Relaxed point defects in Nb3Fe3Al2 (R-3m)

Each is one defect in a periodic cell, named by the atoms that it adds and removes. Nearby atoms may have rearranged, and its site needn't be the most stable one. Unless it was free, the lattice is the bulk crystal's, which may come from another functional.

One Nb vacancy (Al48Fe72Nb71, net moment 1 μB), relaxed in r2SCAN:
191
Lattice="0 8.5265 0 7.3842 -12.7898 0 0 -2.8422 -44.6111" pbc="T T T"
Al 6.149 -9.244 -44.568
Al 4.915 -7.106 -44.568
Al 6.15 -4.967 -44.568
Al 2.469 -2.843 -44.568
Al 1.234 -0.704 -44.568
Al 1.235 3.546 -44.568
Nb 4.923 -2.842 -43.303
Nb 2.461 1.421 -43.303
Nb 4.853 -8.567 -41.997
Nb 4.849 -5.642 -41.953
Nb 2.531 -4.304 -41.997
Nb 2.535 -1.379 -41.953
Nb 0 0.08 -41.997
Nb 0 2.757 -41.953
Al 0 5.684 -40.964
Al 4.923 -2.842 -40.691
Al 2.461 1.421 -40.691
Fe 6.177 -9.234 -39.59
Fe 4.938 -7.087 -39.59
Fe 3.717 -4.989 -39.574
Fe 6.145 -4.996 -39.59
Fe 2.447 -2.824 -39.59
Fe 1.239 -0.733 -39.59
Fe 3.667 -0.725 -39.574
Fe 0 1.45 -39.574
Fe 1.207 3.556 -39.59
Nb 0 5.684 -38.093
Nb 4.923 -2.842 -37.981
Nb 2.461 1.421 -37.981
Al 4.922 -8.527 -37.544
Al 2.462 -4.264 -37.544
Al 0 0.001 -37.543
Nb 4.93 -5.689 -37.041
Nb 2.454 -1.425 -37.041
Nb 0 2.85 -37.041
Fe 6.118 -12.06 -35.506
Fe 4.924 -9.988 -35.506
Fe 3.658 -7.795 -35.506
Fe 6.19 -7.795 -35.514
Fe 2.46 -5.725 -35.506
Fe 1.194 -3.532 -35.514
Fe 3.726 -3.532 -35.506
Fe 0 -1.464 -35.514
Fe 1.266 0.73 -35.506
Nb 4.922 -5.684 -33.994
Nb 2.462 -1.421 -33.994
Nb 0 2.841 -33.994
Al 4.925 -8.526 -33.486
Al 2.46 -4.262 -33.486
Al 0 -0.002 -33.486
Nb 4.923 -2.842 -32.976
Nb 2.461 1.421 -32.976
Nb 0 5.684 -32.982
Fe 6.189 -9.257 -31.464
Fe 4.923 -7.065 -31.464
Fe 3.727 -4.994 -31.464
Fe 6.118 -4.994 -31.464
Fe 2.461 -2.802 -31.464
Fe 1.266 -0.731 -31.464
Fe 3.657 -0.731 -31.464
Fe 0 1.461 -31.464
Fe 1.195 3.532 -31.464
Nb 4.923 -2.842 -29.929
Nb 2.461 1.421 -29.929
Nb 0 5.684 -29.932
Al 4.923 -8.527 -29.426
Al 2.461 -4.263 -29.426
Al 0 0 -29.426
Nb 4.923 -5.685 -28.969
Nb 2.461 -1.421 -28.969
Nb 0 2.842 -28.969
Fe 6.133 -12.068 -27.381
Fe 4.923 -9.972 -27.382
Fe 3.671 -7.804 -27.381
Fe 6.174 -7.804 -27.381
Fe 2.461 -5.708 -27.382
Fe 1.21 -3.541 -27.381
Fe 3.713 -3.541 -27.381
Fe 0 -1.445 -27.381
Fe 1.251 0.722 -27.381
Al 4.923 -5.684 -26.258
Al 2.462 -1.421 -26.258
Al 0 2.842 -26.258
Nb 4.923 -2.842 -24.975
Nb 2.461 1.421 -24.975
Nb 0 5.684 -24.975
Nb 4.923 -8.527 -24.895
Nb 2.461 -4.263 -24.895
Nb 0 0 -24.895
Nb 4.923 -5.685 -23.658
Nb 2.461 -1.421 -23.658
Nb 0 2.842 -23.658
Al 6.153 -12.079 -22.307
Al 4.923 -9.948 -22.307
Al 3.692 -7.816 -22.307
Al 6.153 -7.816 -22.307
Al 2.461 -5.685 -22.307
Al 1.231 -3.553 -22.307
Al 3.692 -3.553 -22.307
Al 0 -1.421 -22.307
Al 1.231 0.71 -22.307
Nb 4.923 -5.685 -20.957
Nb 2.461 -1.421 -20.957
Nb 0 2.842 -20.957
Nb 4.923 -2.842 -19.72
Nb 2.461 1.421 -19.72
Nb 0 5.684 -19.72
Nb 4.923 -8.527 -19.64
Nb 2.461 -4.263 -19.64
Nb 0 0 -19.64
Al 4.923 -5.684 -18.356
Al 2.461 -1.421 -18.356
Al 0 2.842 -18.356
Fe 6.133 -7.828 -17.233
Fe 3.671 -3.565 -17.233
Fe 6.174 -3.565 -17.233
Fe 4.923 -1.397 -17.233
Fe 1.21 0.698 -17.233
Fe 3.713 0.698 -17.233
Fe 2.461 2.866 -17.233
Fe 1.251 4.962 -17.233
Fe 0 7.129 -17.233
Nb 4.923 -5.684 -15.646
Nb 2.461 -1.421 -15.646
Nb 0 2.842 -15.646
Al 4.923 -2.842 -15.189
Al 2.461 1.421 -15.189
Al 0 5.684 -15.189
Nb 4.923 -8.527 -14.685
Nb 2.461 -4.263 -14.685
Nb 0 0 -14.684
Fe 6.188 -10.638 -13.151
Fe 3.727 -6.375 -13.15
Fe 6.119 -6.375 -13.151
Fe 4.923 -4.304 -13.151
Fe 1.266 -2.112 -13.151
Fe 3.657 -2.112 -13.15
Fe 2.462 -0.04 -13.151
Fe 1.196 2.152 -13.151
Fe 0 4.223 -13.151
Nb 4.923 -8.527 -11.638
Nb 2.461 -4.263 -11.638
Nb 0 0 -11.636
Al 4.924 -2.843 -11.128
Al 2.46 1.42 -11.128
Al 0 5.686 -11.128
Nb 4.922 -5.685 -10.618
Nb 2.462 -1.421 -10.618
Nb 0 2.843 -10.617
Fe 6.119 -7.837 -9.107
Fe 3.657 -3.572 -9.107
Fe 6.189 -3.573 -9.103
Fe 4.922 -1.381 -9.107
Fe 1.195 0.69 -9.103
Fe 3.727 0.691 -9.107
Fe 2.462 2.882 -9.107
Fe 1.265 4.953 -9.107
Fe 0 7.147 -9.103
Nb 4.929 -5.681 -7.569
Nb 2.455 -1.418 -7.569
Nb 0 2.835 -7.568
Al 4.922 -2.842 -7.067
Al 2.463 1.422 -7.067
Al 0 5.683 -7.067
Nb 4.923 -8.527 -6.623
Nb 2.461 -4.263 -6.623
Nb 0 0 -6.579
Fe 6.176 -10.65 -5.023
Fe 3.715 -6.382 -5.023
Fe 6.135 -6.379 -5.023
Fe 4.927 -4.287 -5.023
Fe 1.249 -2.116 -5.023
Fe 3.669 -2.118 -5.023
Fe 2.457 -0.024 -5.023
Fe 1.208 2.139 -5.023
Fe 0 4.237 -5.023
Al 4.923 -8.527 -3.928
Al 2.461 -4.263 -3.928
Al 0 0 -3.825
Nb 4.942 -5.673 -2.611
Nb 2.442 -1.41 -2.611
Nb 0 2.82 -2.61
Nb 4.956 -2.861 -2.545
Nb 2.428 1.402 -2.545
Nb 0 5.722 -2.545
Nb 4.923 -8.527 -1.346
Nb 2.461 -4.263 -1.346
Nb 0 0 -1.148
Al 3.692 -6.395 -0.031
Al 3.692 -2.132 -0.031
Al 0 4.263 -0.031

One Fe vacancy (Al48Fe71Nb72, net moment 1.2 μB), relaxed in r2SCAN:
191
Lattice="0 8.5265 0 7.3842 -12.7898 0 0 -2.8422 -44.6111" pbc="T T T"
Al 6.121 -9.215 -44.6
Al 4.888 -7.086 -44.603
Al 3.656 -4.957 -44.6
Al 1.196 3.573 -44.603
Nb 7.353 -7.074 -43.255
Nb 4.896 -2.827 -43.259
Nb 2.418 1.432 -43.255
Nb 7.326 -12.757 -42.08
Nb 7.359 -9.948 -41.977
Nb 4.869 -8.513 -42.015
Nb 4.911 -5.663 -41.977
Nb 2.423 -4.224 -42.015
Nb 2.424 -1.4 -41.979
Al 7.318 -7.169 -40.664
Al 4.868 -2.811 -40.658
Al 2.483 1.51 -40.664
Fe 6.149 -9.271 -39.556
Fe 3.719 -4.953 -39.555
Fe 4.917 -7.084 -39.538
Fe 6.145 -4.996 -39.546
Fe 2.385 -2.758 -39.49
Fe 3.581 -0.686 -39.49
Fe 0.014 1.439 -39.546
Fe 1.209 3.546 -39.538
Nb 4.975 -2.873 -37.951
Nb 2.531 1.451 -37.931
Nb 0.008 5.609 -37.931
Al 0.098 -0.057 -37.566
Al 4.946 -8.552 -37.498
Al 2.495 -4.271 -37.497
Nb 4.969 -5.687 -37.008
Nb 2.526 -1.459 -36.951
Nb 0.025 2.804 -37.008
Fe 6.167 -12.087 -35.496
Fe 4.968 -10.01 -35.464
Fe 3.697 -7.81 -35.462
Fe 6.224 -7.818 -35.472
Fe 2.498 -5.745 -35.472
Fe 1.228 -3.56 -35.462
Fe 3.768 -3.561 -35.464
Fe 0.037 -1.481 -35.484
Fe 1.301 0.708 -35.484
Nb 4.966 -5.704 -33.963
Nb 2.502 -1.445 -33.964
Nb 0.038 2.814 -33.963
Al 4.962 -8.548 -33.452
Al 2.499 -4.287 -33.452
Al 0.038 -0.022 -33.462
Nb 4.96 -2.864 -32.954
Nb 2.497 1.398 -32.953
Nb 0.037 5.665 -32.953
Fe 6.224 -9.277 -31.437
Fe 4.956 -7.083 -31.439
Fe 3.761 -5.015 -31.437
Fe 6.153 -5.013 -31.442
Fe 2.493 -2.821 -31.441
Fe 1.298 -0.75 -31.435
Fe 3.689 -0.749 -31.441
Fe 0.034 1.44 -31.442
Fe 1.228 3.512 -31.439
Nb 4.951 -2.858 -29.911
Nb 2.49 1.403 -29.91
Nb 0.029 5.668 -29.91
Al 4.951 -8.544 -29.406
Al 2.49 -4.28 -29.406
Al 0.027 -0.016 -29.405
Nb 4.95 -5.701 -28.952
Nb 2.488 -1.437 -28.951
Nb 0.028 2.826 -28.952
Fe 6.157 -12.082 -27.367
Fe 4.947 -9.986 -27.366
Fe 3.696 -7.819 -27.367
Fe 6.199 -7.818 -27.366
Fe 2.486 -5.723 -27.366
Fe 1.235 -3.555 -27.367
Fe 3.738 -3.555 -27.366
Fe 0.025 -1.46 -27.366
Fe 1.276 0.708 -27.366
Al 4.946 -5.698 -26.247
Al 2.485 -1.435 -26.247
Al 0.023 2.829 -26.247
Nb 4.94 -2.852 -24.966
Nb 2.479 1.411 -24.965
Nb 0.018 5.674 -24.965
Nb 4.94 -8.537 -24.887
Nb 2.479 -4.273 -24.887
Nb 0.017 -0.01 -24.887
Nb 4.936 -5.692 -23.652
Nb 2.474 -1.429 -23.652
Nb 0.013 2.835 -23.652
Al 6.166 -12.087 -22.306
Al 4.936 -9.955 -22.305
Al 3.705 -7.823 -22.305
Al 6.166 -7.823 -22.306
Al 2.474 -5.692 -22.306
Al 1.243 -3.56 -22.305
Al 3.705 -3.56 -22.305
Al 0.013 -1.429 -22.305
Al 1.243 0.703 -22.305
Nb 4.935 -5.692 -20.959
Nb 2.474 -1.428 -20.959
Nb 0.012 2.835 -20.959
Nb 4.932 -2.847 -19.723
Nb 2.47 1.416 -19.723
Nb 0.009 5.679 -19.723
Nb 4.931 -8.532 -19.646
Nb 2.47 -4.268 -19.646
Nb 0.009 -0.005 -19.646
Al 4.926 -5.686 -18.364
Al 2.465 -1.423 -18.364
Al 0.003 2.84 -18.364
Fe 6.134 -7.829 -17.245
Fe 3.673 -3.566 -17.245
Fe 6.175 -3.565 -17.244
Fe 4.924 -1.398 -17.245
Fe 1.211 0.698 -17.245
Fe 3.714 0.698 -17.244
Fe 2.463 2.865 -17.245
Fe 1.253 4.961 -17.244
Fe 0.002 7.129 -17.245
Nb 7.382 -9.946 -15.659
Nb 4.921 -5.683 -15.659
Nb 2.459 -1.42 -15.659
Al 7.382 -7.104 -15.205
Al 4.92 -2.841 -15.205
Al 2.459 1.423 -15.205
Nb 7.381 -12.788 -14.703
Nb 4.92 -8.525 -14.703
Nb 2.458 -4.262 -14.702
Fe 6.181 -10.634 -13.17
Fe 7.377 -8.563 -13.17
Fe 3.72 -6.37 -13.17
Fe 6.111 -6.37 -13.173
Fe 4.916 -4.3 -13.17
Fe 1.259 -2.107 -13.17
Fe 3.65 -2.107 -13.173
Fe 2.454 -0.037 -13.17
Fe 1.188 2.156 -13.173
Nb 7.373 -12.783 -11.662
Nb 4.911 -8.52 -11.662
Nb 2.45 -4.257 -11.662
Al 7.372 -7.099 -11.154
Al 4.911 -2.835 -11.154
Al 2.449 1.428 -11.154
Nb 7.372 -9.94 -10.645
Nb 4.91 -5.677 -10.645
Nb 2.449 -1.414 -10.645
Fe 6.102 -7.827 -9.137
Fe 7.368 -5.634 -9.137
Fe 3.64 -3.564 -9.137
Fe 6.172 -3.564 -9.134
Fe 4.906 -1.371 -9.137
Fe 1.179 0.7 -9.137
Fe 3.711 0.7 -9.134
Fe 2.445 2.892 -9.137
Fe 1.249 4.963 -9.134
Nb 7.364 -9.936 -7.605
Nb 4.902 -5.672 -7.604
Nb 2.441 -1.409 -7.604
Al 7.363 -7.093 -7.102
Al 4.901 -2.83 -7.102
Al 2.441 1.433 -7.102
Nb 7.363 -12.777 -6.648
Nb 4.902 -8.514 -6.649
Nb 2.44 -4.251 -6.648
Fe 6.149 -10.632 -5.063
Fe 7.359 -8.536 -5.063
Fe 3.688 -6.37 -5.061
Fe 6.109 -6.367 -5.063
Fe 4.897 -4.273 -5.061
Fe 1.226 -2.104 -5.061
Fe 3.646 -2.107 -5.063
Fe 2.438 -0.01 -5.062
Fe 1.185 2.158 -5.064
Al 7.358 -12.771 -3.942
Al 4.899 -8.513 -3.945
Al 2.432 -4.25 -3.942
Nb 7.352 -9.929 -2.671
Nb 4.893 -5.666 -2.662
Nb 2.43 -1.405 -2.662
Nb 7.353 -7.082 -2.582
Nb 4.887 -2.827 -2.582
Nb 2.435 1.436 -2.582
Nb 7.351 -12.773 -1.347
Nb 4.883 -8.504 -1.349
Nb 2.43 -4.243 -1.347
Al 7.348 -8.506 -0.02
Al 6.118 -2.111 -0.02
Al 2.428 0.021 0.002
Al 3.657 2.15 0.002
Al 1.196 2.151 -0.014

One Al vacancy (Al47Fe72Nb72, net moment 0.9 μB), relaxed in r2SCAN:
191
Lattice="0 8.5265 0 7.3842 -12.7898 0 0 -2.8422 -44.6111" pbc="T T T"
Al 1.263 -0.872 -44.601
Al 3.66 -0.872 -44.601
Nb 2.461 1.428 -43.267
Nb 4.981 -11.37 -43.241
Nb 7.326 -7.106 -43.241
Nb 4.918 -8.533 -42.041
Nb 4.916 -5.68 -41.994
Nb 2.461 -4.245 -41.979
Nb 0.005 -0.007 -42.041
Nb 0.007 2.846 -41.994
Nb 2.461 -1.434 -41.873
Al 4.903 -2.843 -40.654
Al 2.461 1.42 -40.673
Al 0.019 5.683 -40.654
Fe 7.383 -11.346 -39.554
Fe 6.174 -9.249 -39.552
Fe 4.924 -7.083 -39.554
Fe 6.133 -4.986 -39.552
Fe 3.714 -4.988 -39.534
Fe 2.461 -2.814 -39.508
Fe 1.251 -0.722 -39.526
Fe 3.672 -0.722 -39.526
Fe 1.209 3.538 -39.534
Nb 4.921 -2.841 -37.953
Nb 2.461 1.42 -37.961
Nb 0.002 5.685 -37.953
Al 7.379 -12.787 -37.503
Al 4.928 -8.524 -37.503
Al 2.461 -4.269 -37.492
Nb 4.923 -5.686 -37.003
Nb 2.461 -1.42 -36.991
Nb 0 2.84 -37.003
Fe 6.118 -12.06 -35.468
Fe 4.923 -9.988 -35.469
Fe 3.657 -7.796 -35.469
Fe 6.189 -7.796 -35.468
Fe 2.461 -5.728 -35.466
Fe 1.195 -3.534 -35.465
Fe 3.728 -3.534 -35.465
Fe 0 -1.462 -35.469
Fe 1.265 0.73 -35.469
Nb 4.923 -5.685 -33.96
Nb 2.461 -1.422 -33.957
Nb 0 2.841 -33.96
Al 4.923 -8.527 -33.452
Al 0 -0.001 -33.452
Al 2.461 -4.265 -33.45
Nb 4.924 -2.843 -32.944
Nb 2.461 1.42 -32.944
Nb -0.001 5.683 -32.944
Fe 6.189 -9.258 -31.435
Fe 4.923 -7.065 -31.435
Fe 3.727 -4.995 -31.434
Fe 6.118 -4.995 -31.435
Fe 2.461 -2.802 -31.434
Fe 1.266 -0.732 -31.435
Fe 3.657 -0.732 -31.435
Fe 0 1.461 -31.435
Fe 1.195 3.532 -31.434
Nb 4.923 -2.843 -29.904
Nb 2.461 1.421 -29.905
Nb 0 5.684 -29.904
Al 4.923 -8.527 -29.402
Al 2.461 -4.264 -29.402
Al 0 0 -29.402
Nb 4.923 -5.685 -28.949
Nb 2.461 -1.421 -28.949
Nb 0 2.842 -28.949
Fe 6.133 -12.068 -27.363
Fe 4.923 -9.972 -27.363
Fe 3.671 -7.804 -27.363
Fe 6.174 -7.804 -27.363
Fe 2.461 -5.709 -27.363
Fe 1.21 -3.541 -27.363
Fe 3.713 -3.541 -27.363
Fe 0 -1.445 -27.363
Fe 1.251 0.722 -27.363
Al 4.923 -5.685 -26.245
Al 2.461 -1.421 -26.245
Al 0 2.842 -26.245
Nb 4.923 -2.842 -24.964
Nb 2.461 1.421 -24.964
Nb 0 5.684 -24.964
Nb 4.923 -8.527 -24.886
Nb 2.461 -4.263 -24.886
Nb 0 0 -24.886
Nb 4.923 -5.684 -23.651
Nb 2.461 -1.421 -23.651
Nb 0 2.842 -23.651
Al 6.153 -12.079 -22.306
Al 4.923 -9.948 -22.306
Al 3.692 -7.816 -22.306
Al 6.153 -7.816 -22.306
Al 2.461 -5.684 -22.306
Al 1.231 -3.553 -22.306
Al 3.692 -3.553 -22.306
Al 0 -1.421 -22.306
Al 1.231 0.711 -22.306
Nb 4.923 -5.684 -20.96
Nb 2.461 -1.421 -20.96
Nb 0 2.842 -20.96
Nb 4.923 -2.842 -19.725
Nb 2.461 1.421 -19.725
Nb 0 5.684 -19.725
Nb 4.923 -8.527 -19.647
Nb 2.461 -4.263 -19.647
Nb 0 0 -19.647
Al 4.923 -5.684 -18.366
Al 2.461 -1.421 -18.366
Al 0 2.842 -18.366
Fe 6.133 -7.828 -17.248
Fe 3.671 -3.564 -17.248
Fe 6.174 -3.564 -17.248
Fe 4.923 -1.397 -17.248
Fe 1.21 0.699 -17.248
Fe 3.713 0.699 -17.248
Fe 2.461 2.866 -17.248
Fe 1.251 4.962 -17.248
Fe 0 7.13 -17.248
Nb 4.923 -5.684 -15.662
Nb 2.461 -1.421 -15.662
Nb 0 2.843 -15.662
Al 4.923 -2.842 -15.209
Al 2.461 1.422 -15.209
Al 0 5.685 -15.209
Nb 4.923 -8.526 -14.707
Nb 2.461 -4.263 -14.706
Nb 0 0 -14.707
Fe 6.189 -10.637 -13.176
Fe 3.727 -6.374 -13.177
Fe 6.118 -6.374 -13.176
Fe 4.923 -4.303 -13.176
Fe 1.266 -2.111 -13.176
Fe 3.657 -2.111 -13.176
Fe 2.461 -0.04 -13.177
Fe 1.195 2.153 -13.177
Fe 0 4.223 -13.176
Nb 4.924 -8.526 -11.667
Nb 2.461 -4.262 -11.667
Nb -0.001 0.001 -11.667
Al 4.923 -2.841 -11.159
Al 2.461 1.423 -11.161
Al 0 5.685 -11.159
Nb 4.923 -5.683 -10.651
Nb 2.461 -1.42 -10.654
Nb 0 2.843 -10.651
Fe 6.118 -7.836 -9.143
Fe 3.657 -3.572 -9.142
Fe 6.189 -3.572 -9.143
Fe 4.923 -1.38 -9.142
Fe 1.195 0.692 -9.146
Fe 3.728 0.692 -9.146
Fe 2.461 2.885 -9.145
Fe 1.265 4.954 -9.142
Fe 0 7.146 -9.142
Nb 4.923 -5.683 -7.608
Nb 2.461 -1.422 -7.62
Nb 0 2.844 -7.608
Al 7.379 -7.108 -7.108
Al 4.928 -2.845 -7.108
Al 2.461 1.427 -7.119
Nb 4.921 -8.527 -6.658
Nb 2.461 -4.262 -6.65
Nb 0.002 -0.001 -6.658
Fe 6.174 -10.646 -5.059
Fe 7.383 -8.549 -5.057
Fe 3.714 -6.381 -5.077
Fe 6.133 -6.383 -5.059
Fe 4.924 -4.286 -5.057
Fe 1.251 -2.12 -5.085
Fe 3.672 -2.12 -5.085
Fe 2.461 -0.028 -5.103
Fe 1.209 2.146 -5.077
Al 4.903 -8.526 -3.957
Al 0.019 0.001 -3.957
Al 2.461 -4.262 -3.938
Nb 2.461 -1.408 -2.738
Nb 4.916 -5.689 -2.617
Nb 4.918 -2.836 -2.57
Nb 2.461 1.403 -2.632
Nb 0.007 2.838 -2.617
Nb 0.005 5.691 -2.57
Nb 4.981 -8.525 -1.37
Nb 7.326 -4.262 -1.37
Nb 2.461 -4.27 -1.344
Al 6.153 -10.658 0
Al 6.153 -6.395 0
Al 4.857 -4.263 0
Al 1.263 -1.971 -0.01
Al 3.66 -1.971 -0.01
Al 0.065 4.263 0
